Relaxed point defects in Si4Ga3S3 (P3m1)

Each is one defect in a periodic cell, named by the atoms that it adds and removes. Nearby atoms may have rearranged, and its site needn't be the most stable one. Unless it was free, the lattice is the bulk crystal's, which may come from another functional.

One interstitial H atom (Ga54HS54Si72, charge +1), loosely relaxed in r2SCAN+rVV10:
181
Lattice="11.1418 0 0 5.5709 9.6491 0 0 0 35.4589" pbc="T T T"
Si 5.56 3.206 1.184
Si 9.275 3.209 1.174
Si 12.989 3.208 1.174
Si 7.419 6.423 1.174
Si 11.132 6.424 1.172
Si 14.846 6.424 1.174
Si 9.276 9.639 1.174
Si 12.989 9.64 1.174
Si 16.704 9.641 1.173
Si 3.704 2.136 2.013
Si 7.422 2.137 2.013
Si 11.134 2.138 2.009
Si 5.564 5.354 2.012
Si 9.279 5.355 2.01
Si 12.991 5.354 2.01
Si 7.421 8.57 2.009
Si 11.135 8.57 2.01
Si 14.849 8.571 2.01
Si 3.712 2.143 4.357
Si 7.429 2.143 4.358
Si 11.141 2.144 4.355
Si 5.571 5.361 4.357
Si 9.285 5.36 4.355
Si 12.998 5.36 4.355
Si 7.427 8.577 4.355
Si 11.141 8.576 4.356
Si 14.856 8.577 4.356
Si 1.858 1.073 5.187
Si 5.573 1.074 5.186
Si 9.288 1.074 5.187
Si 3.716 4.29 5.185
Si 7.43 4.29 5.186
Si 11.144 4.29 5.186
Si 5.573 7.507 5.187
Si 9.287 7.507 5.185
Si 13.001 7.507 5.185
Ga 1.869 1.084 7.579
Ga 5.585 1.085 7.578
Ga 9.298 1.085 7.58
Ga 3.728 4.301 7.578
Ga 7.442 4.3 7.579
Ga 11.154 4.301 7.579
Ga 5.585 7.517 7.579
Ga 9.298 7.516 7.578
Ga 13.012 7.517 7.577
S 0.011 0.01 8.575
S 3.725 0.01 8.572
S 7.439 0.01 8.573
S 1.868 3.227 8.573
S 5.582 3.227 8.573
S 9.296 3.227 8.575
S 3.725 6.443 8.573
S 7.44 6.443 8.574
S 11.153 6.443 8.572
S 1.862 1.077 11.74
S 5.576 1.077 11.742
S 9.29 1.077 11.741
S 3.719 4.293 11.741
S 7.434 4.294 11.739
S 11.147 4.294 11.739
S 5.576 7.509 11.741
S 9.29 7.509 11.739
S 13.003 7.509 11.74
Ga 0.004 0.004 12.746
Ga 3.718 0.002 12.747
Ga 7.432 0.003 12.747
Ga 1.86 3.221 12.747
Ga 5.577 3.221 12.747
Ga 9.29 3.221 12.748
Ga 3.717 6.437 12.748
Ga 7.433 6.437 12.748
Ga 11.145 6.436 12.747
Ga 0.006 0.006 15.185
Ga 3.72 0.004 15.186
Ga 7.434 0.005 15.186
Ga 1.862 3.223 15.186
Ga 5.58 3.224 15.186
Ga 9.292 3.224 15.186
Ga 3.719 6.439 15.186
Ga 7.437 6.438 15.187
Ga 11.147 6.438 15.186
S 1.865 1.079 16.196
S 5.579 1.08 16.196
S 9.293 1.08 16.196
S 3.722 4.296 16.196
S 7.437 4.296 16.199
S 11.15 4.297 16.198
S 5.579 7.512 16.196
S 9.294 7.512 16.198
S 13.005 7.511 16.197
S 3.709 2.14 19.279
S 7.423 2.141 19.277
S 11.136 2.149 19.263
S 5.566 5.357 19.277
S 9.28 5.358 19.28
S 12.993 5.357 19.283
S 7.429 8.568 19.263
S 11.136 8.573 19.283
S 14.843 8.569 19.262
Ga 16.708 9.647 20.229
Ga 5.568 3.214 20.277
Ga 9.28 3.214 20.276
Ga 12.994 3.212 20.276
Ga 3.712 6.431 20.276
Ga 7.423 6.43 20.276
Ga 11.137 6.43 20.285
Ga 9.279 9.647 20.276
Ga 12.996 9.648 20.276
Ga 3.717 0.008 22.718
Ga 7.424 0.009 22.717
Ga 11.14 0.001 22.659
Ga 1.865 3.217 22.717
Ga 5.57 3.217 22.716
Ga 9.276 3.218 22.718
Ga 3.719 6.426 22.717
Ga 7.424 6.426 22.717
Ga 11.142 6.434 22.724
S 3.715 2.145 23.737
S 7.424 2.146 23.737
S 11.14 2.125 23.723
S 5.57 5.358 23.737
S 9.282 5.359 23.739
S 13 5.359 23.737
S 7.41 8.586 23.722
S 11.141 8.579 23.737
S 14.869 8.585 23.722
H 5.572 9.638 25.723
S 3.729 0.003 26.839
S 7.414 0.005 26.838
S 1.867 3.227 26.839
S 5.572 3.216 26.844
S 9.278 3.228 26.837
S 3.712 6.418 26.838
S 7.435 6.419 26.838
S 11.144 6.434 26.847
S 5.57 9.645 27.089
Ga 5.574 1.086 27.863
Ga 2.032 1.173 27.921
Ga 9.116 1.175 27.917
Ga 3.727 4.285 27.863
Ga 7.422 4.285 27.863
Ga 11.146 4.3 27.868
Ga 5.576 7.306 27.919
Ga 9.297 7.503 27.868
Ga 12.997 7.504 27.867
Si 1.855 1.069 30.29
Si 5.567 1.068 30.253
Si 9.278 1.071 30.288
Si 3.71 4.284 30.253
Si 7.427 4.285 30.253
Si 11.139 4.292 30.252
Si 5.568 7.494 30.29
Si 9.287 7.499 30.252
Si 12.993 7.5 30.251
Si 3.716 2.143 31.101
Si 7.412 2.145 31.101
Si 11.135 2.152 31.092
Si 5.566 5.34 31.102
Si 9.279 5.355 31.089
Si 12.995 5.356 31.088
Si 7.433 8.563 31.092
Si 11.138 8.573 31.088
Si 14.842 8.566 31.091
Si 3.708 2.137 33.443
Si 7.416 2.139 33.443
Si 11.133 2.137 33.437
Si 5.563 5.347 33.444
Si 9.278 5.353 33.433
Si 12.991 5.353 33.433
Si 7.42 8.568 33.438
Si 11.134 8.568 33.433
Si 14.847 8.569 33.438
Si 5.559 3.204 34.285
Si 9.274 3.208 34.272
Si 12.989 3.208 34.272
Si 7.419 6.421 34.272
Si 11.132 6.423 34.27
Si 14.845 6.422 34.272
Si 9.276 9.638 34.272
Si 12.988 9.639 34.272
Si 16.703 9.639 34.271

One interstitial H atom (Ga54HS54Si72, charge -1), loosely relaxed in r2SCAN+rVV10:
181
Lattice="11.1418 0 0 5.5709 9.6491 0 0 0 35.4589" pbc="T T T"
Si 5.56 3.207 1.18
Si 9.274 3.207 1.18
Si 12.989 3.207 1.18
Si 7.417 6.423 1.181
Si 11.132 6.423 1.18
Si 14.845 6.424 1.179
Si 9.275 9.641 1.18
Si 12.988 9.64 1.179
Si 16.702 9.639 1.18
Si 3.706 2.137 2.021
Si 7.42 2.137 2.019
Si 11.134 2.137 2.018
Si 5.562 5.353 2.019
Si 9.277 5.354 2.018
Si 12.991 5.353 2.018
Si 7.421 8.571 2.019
Si 11.134 8.57 2.019
Si 14.847 8.57 2.018
Si 3.711 2.142 4.366
Si 7.426 2.143 4.363
Si 11.142 2.143 4.363
Si 5.569 5.36 4.364
Si 9.284 5.359 4.362
Si 12.998 5.359 4.363
Si 7.427 8.578 4.364
Si 11.14 8.577 4.364
Si 14.855 8.577 4.364
Si 1.857 1.074 5.202
Si 5.572 1.074 5.199
Si 9.287 1.074 5.196
Si 3.716 4.289 5.199
Si 7.429 4.29 5.194
Si 11.143 4.29 5.195
Si 5.573 7.507 5.196
Si 9.286 7.506 5.195
Si 13 7.506 5.194
Ga 1.871 1.084 7.598
Ga 5.582 1.084 7.594
Ga 9.298 1.082 7.589
Ga 3.726 4.297 7.594
Ga 7.443 4.301 7.586
Ga 11.154 4.302 7.588
Ga 5.583 7.519 7.589
Ga 9.299 7.517 7.588
Ga 13.011 7.517 7.586
S 0.01 0.011 8.58
S 3.726 0.007 8.582
S 7.438 0.009 8.577
S 1.864 3.229 8.58
S 5.586 3.228 8.577
S 9.296 3.226 8.573
S 3.724 6.443 8.574
S 7.44 6.443 8.572
S 11.154 6.444 8.576
S 1.843 1.061 11.748
S 5.573 1.073 11.724
S 9.27 1.133 11.683
S 3.713 4.286 11.717
S 7.439 4.297 11.747
S 11.164 4.301 11.745
S 5.605 7.471 11.693
S 9.3 7.521 11.742
S 12.992 7.502 11.703
Ga 3.691 0.058 12.716
Ga 1.891 3.163 12.716
Ga 5.551 3.203 12.718
Ga 9.304 3.23 12.738
Ga 7.444 6.446 12.737
Ga 11.155 6.446 12.733
Ga 14.87 6.494 12.743
Ga 13.088 9.622 12.756
Ga 16.387 9.471 12.89
H 14.952 8.663 13.598
Ga 3.759 0.04 15.167
Ga 7.472 0.042 15.163
Ga 0.081 0.056 15.237
Ga 1.911 3.245 15.166
Ga 5.58 3.227 15.169
Ga 9.307 3.232 15.179
Ga 3.763 6.469 15.154
Ga 7.448 6.457 15.177
Ga 11.174 6.458 15.171
S 1.944 1.129 16.24
S 5.592 1.104 16.218
S 9.314 1.109 16.212
S 3.75 4.308 16.211
S 7.448 4.31 16.181
S 11.169 4.312 16.178
S 5.609 7.523 16.207
S 9.314 7.526 16.179
S 13.041 7.537 16.156
S 3.716 2.145 19.276
S 7.426 2.148 19.275
S 11.143 2.142 19.277
S 5.573 5.356 19.273
S 9.279 5.359 19.278
S 13 5.361 19.279
S 7.429 8.578 19.276
S 11.142 8.575 19.279
S 14.853 8.575 19.274
Ga 3.715 0.004 20.272
Ga 7.428 0.005 20.272
Ga 1.861 3.216 20.272
Ga 5.57 3.216 20.275
Ga 9.285 3.214 20.273
Ga 3.72 6.431 20.271
Ga 7.424 6.434 20.274
Ga 11.14 6.43 20.275
Ga 5.57 9.647 20.272
Ga 0.005 0.004 22.712
Ga 3.717 0.005 22.712
Ga 7.43 0.003 22.712
Ga 1.863 3.218 22.712
Ga 5.578 3.221 22.714
Ga 9.284 3.219 22.713
Ga 3.715 6.434 22.711
Ga 7.431 6.432 22.714
Ga 11.147 6.438 22.714
S 3.72 2.148 23.729
S 7.43 2.143 23.734
S 11.142 2.148 23.728
S 5.571 5.364 23.732
S 9.291 5.363 23.73
S 13 5.36 23.731
S 7.43 8.577 23.728
S 11.143 8.581 23.732
S 14.859 8.579 23.727
S 0.003 0 26.867
S 3.714 -0.001 26.866
S 7.43 0.003 26.866
S 1.858 3.219 26.867
S 5.574 3.216 26.867
S 9.285 3.216 26.866
S 3.714 6.433 26.867
S 7.43 6.436 26.866
S 11.146 6.433 26.866
Ga 1.861 1.077 27.866
Ga 5.573 1.073 27.866
Ga 9.29 1.074 27.867
Ga 3.719 4.291 27.866
Ga 7.433 4.294 27.866
Ga 11.143 4.292 27.866
Ga 5.574 7.507 27.867
Ga 9.291 7.506 27.866
Ga 13.002 7.51 27.867
Si 1.854 1.068 30.257
Si 5.567 1.069 30.257
Si 9.281 1.069 30.258
Si 3.71 4.285 30.257
Si 7.425 4.285 30.257
Si 11.139 4.285 30.258
Si 5.568 7.501 30.258
Si 9.282 7.501 30.258
Si 12.995 7.501 30.258
Si 3.708 2.139 31.093
Si 7.422 2.139 31.093
Si 11.136 2.138 31.093
Si 5.565 5.354 31.093
Si 9.279 5.355 31.093
Si 12.993 5.355 31.094
Si 7.422 8.571 31.093
Si 11.136 8.572 31.093
Si 14.85 8.571 31.092
Si 3.705 2.135 33.437
Si 7.418 2.136 33.438
Si 11.133 2.135 33.438
Si 5.561 5.352 33.438
Si 9.276 5.352 33.439
Si 12.989 5.351 33.439
Si 7.419 8.568 33.439
Si 11.132 8.567 33.438
Si 14.847 8.568 33.438
Si 5.559 3.205 34.278
Si 9.273 3.206 34.278
Si 12.988 3.205 34.278
Si 7.417 6.422 34.279
Si 11.13 6.422 34.279
Si 14.844 6.422 34.278
Si 9.274 9.639 34.278
Si 12.987 9.639 34.277
Si 16.702 9.638 34.278

One interstitial H atom (Ga54HS54Si72, atomic moments summing to 0.7 μB), loosely relaxed in r2SCAN+rVV10:
181
Lattice="11.1418 0 0 5.5709 9.6491 0 0 0 35.4589" pbc="T T T"
Si 5.56 3.206 1.179
Si 9.273 3.207 1.181
Si 12.988 3.206 1.179
Si 7.416 6.422 1.181
Si 11.13 6.422 1.18
Si 14.844 6.423 1.179
Si 9.274 9.64 1.18
Si 12.987 9.639 1.178
Si 16.702 9.639 1.179
Si 3.704 2.136 2.02
Si 7.417 2.135 2.019
Si 11.132 2.136 2.018
Si 5.56 5.352 2.019
Si 9.275 5.352 2.02
Si 12.989 5.352 2.018
Si 7.419 8.569 2.019
Si 11.132 8.568 2.019
Si 14.845 8.568 2.018
Si 3.714 2.144 4.365
Si 7.429 2.144 4.364
Si 11.143 2.145 4.363
Si 5.571 5.361 4.364
Si 9.286 5.36 4.365
Si 13 5.36 4.363
Si 7.429 8.578 4.364
Si 11.142 8.578 4.363
Si 14.858 8.578 4.363
Si 1.859 1.074 5.197
Si 5.574 1.075 5.196
Si 9.288 1.075 5.195
Si 3.717 4.29 5.196
Si 7.43 4.29 5.195
Si 11.146 4.29 5.195
Si 5.574 7.507 5.195
Si 9.288 7.507 5.195
Si 13.002 7.507 5.193
Ga 1.871 1.085 7.59
Ga 5.584 1.086 7.589
Ga 9.299 1.084 7.586
Ga 3.728 4.298 7.589
Ga 7.443 4.301 7.585
Ga 11.157 4.301 7.586
Ga 5.586 7.52 7.586
Ga 9.299 7.52 7.587
Ga 13.012 7.518 7.583
S 0.012 0.012 8.584
S 3.727 0.013 8.588
S 7.44 0.011 8.581
S 1.869 3.226 8.586
S 5.585 3.228 8.584
S 9.298 3.228 8.578
S 3.726 6.444 8.578
S 7.441 6.444 8.578
S 11.155 6.445 8.578
S 5.573 1.075 11.748
S 9.27 1.129 11.682
S 3.715 4.288 11.74
S 7.442 4.301 11.733
S 11.158 4.298 11.743
S 5.606 7.473 11.687
S 9.297 7.519 11.742
S 12.996 7.506 11.71
S 1.813 1.048 11.803
Ga 3.692 0.038 12.726
Ga 1.875 3.179 12.726
Ga 5.573 3.218 12.726
Ga 9.297 3.237 12.737
Ga 7.448 6.44 12.737
Ga 11.15 6.442 12.732
Ga 14.874 6.491 12.719
Ga 13.076 9.632 12.731
Ga 16.403 9.479 12.856
H 14.991 8.686 13.713
Ga 3.763 0.025 15.171
Ga 7.496 0.017 15.169
Ga 5.598 3.239 15.17
Ga 9.314 3.248 15.178
Ga 1.898 3.257 15.17
Ga 3.754 6.494 15.158
Ga 7.463 6.452 15.177
Ga 11.17 6.456 15.171
Ga 0.048 0.034 15.259
S 1.922 1.116 16.202
S 5.613 1.097 16.182
S 9.315 1.115 16.206
S 3.751 4.325 16.18
S 7.458 4.313 16.187
S 11.17 4.319 16.186
S 5.612 7.518 16.201
S 9.319 7.524 16.185
S 13.035 7.532 16.17
S 3.714 2.144 19.258
S 7.427 2.148 19.265
S 11.146 2.142 19.266
S 5.573 5.357 19.263
S 9.282 5.36 19.267
S 13.002 5.361 19.267
S 7.43 8.58 19.265
S 11.143 8.578 19.267
S 14.856 8.577 19.264
Ga 0.002 0 20.271
Ga 3.717 0.005 20.27
Ga 7.429 0.004 20.269
Ga 1.863 3.217 20.269
Ga 5.569 3.216 20.27
Ga 9.287 3.216 20.27
Ga 3.72 6.432 20.27
Ga 7.427 6.435 20.27
Ga 11.143 6.432 20.27
Ga 0.004 0.004 22.712
Ga 3.719 0.005 22.711
Ga 7.431 0.003 22.711
Ga 1.863 3.219 22.711
Ga 5.578 3.221 22.712
Ga 9.285 3.22 22.711
Ga 3.716 6.435 22.711
Ga 7.432 6.432 22.712
Ga 11.148 6.438 22.712
S 3.72 2.148 23.72
S 7.431 2.144 23.724
S 11.143 2.149 23.719
S 5.572 5.364 23.722
S 9.291 5.363 23.721
S 13.001 5.362 23.723
S 7.431 8.578 23.718
S 11.145 8.58 23.723
S 14.858 8.579 23.721
S 0.002 -0.001 26.871
S 7.428 0.002 26.869
S 5.573 3.215 26.872
S 9.284 3.214 26.871
S 12.998 3.218 26.871
S 3.713 6.432 26.871
S 7.428 6.435 26.871
S 11.145 6.432 26.869
S 9.284 9.648 26.87
Ga 1.86 1.075 27.871
Ga 5.572 1.072 27.87
Ga 9.288 1.073 27.871
Ga 3.717 4.29 27.87
Ga 7.431 4.293 27.869
Ga 11.142 4.291 27.87
Ga 5.572 7.506 27.871
Ga 9.29 7.505 27.87
Ga 13.001 7.509 27.87
Si 1.852 1.067 30.261
Si 5.565 1.068 30.261
Si 9.279 1.067 30.262
Si 3.708 4.283 30.261
Si 7.423 4.283 30.26
Si 11.137 4.283 30.261
Si 5.565 7.5 30.261
Si 9.279 7.499 30.261
Si 12.993 7.499 30.261
Si 3.706 2.138 31.094
Si 7.42 2.138 31.094
Si 11.134 2.137 31.094
Si 5.563 5.353 31.093
Si 9.277 5.353 31.094
Si 12.991 5.353 31.094
Si 7.42 8.57 31.094
Si 11.134 8.57 31.093
Si 14.848 8.57 31.093
Si 3.702 2.133 33.439
Si 7.416 2.134 33.439
Si 11.129 2.134 33.44
Si 5.559 5.35 33.438
Si 9.273 5.35 33.439
Si 12.986 5.349 33.439
Si 7.416 8.566 33.439
Si 11.129 8.565 33.439
Si 14.844 8.566 33.439
Si 5.557 3.204 34.278
Si 9.271 3.205 34.279
Si 12.986 3.204 34.278
Si 7.414 6.42 34.279
Si 11.128 6.42 34.279
Si 14.842 6.42 34.277
Si 9.271 9.637 34.278
Si 12.984 9.637 34.277
Si 16.699 9.637 34.278
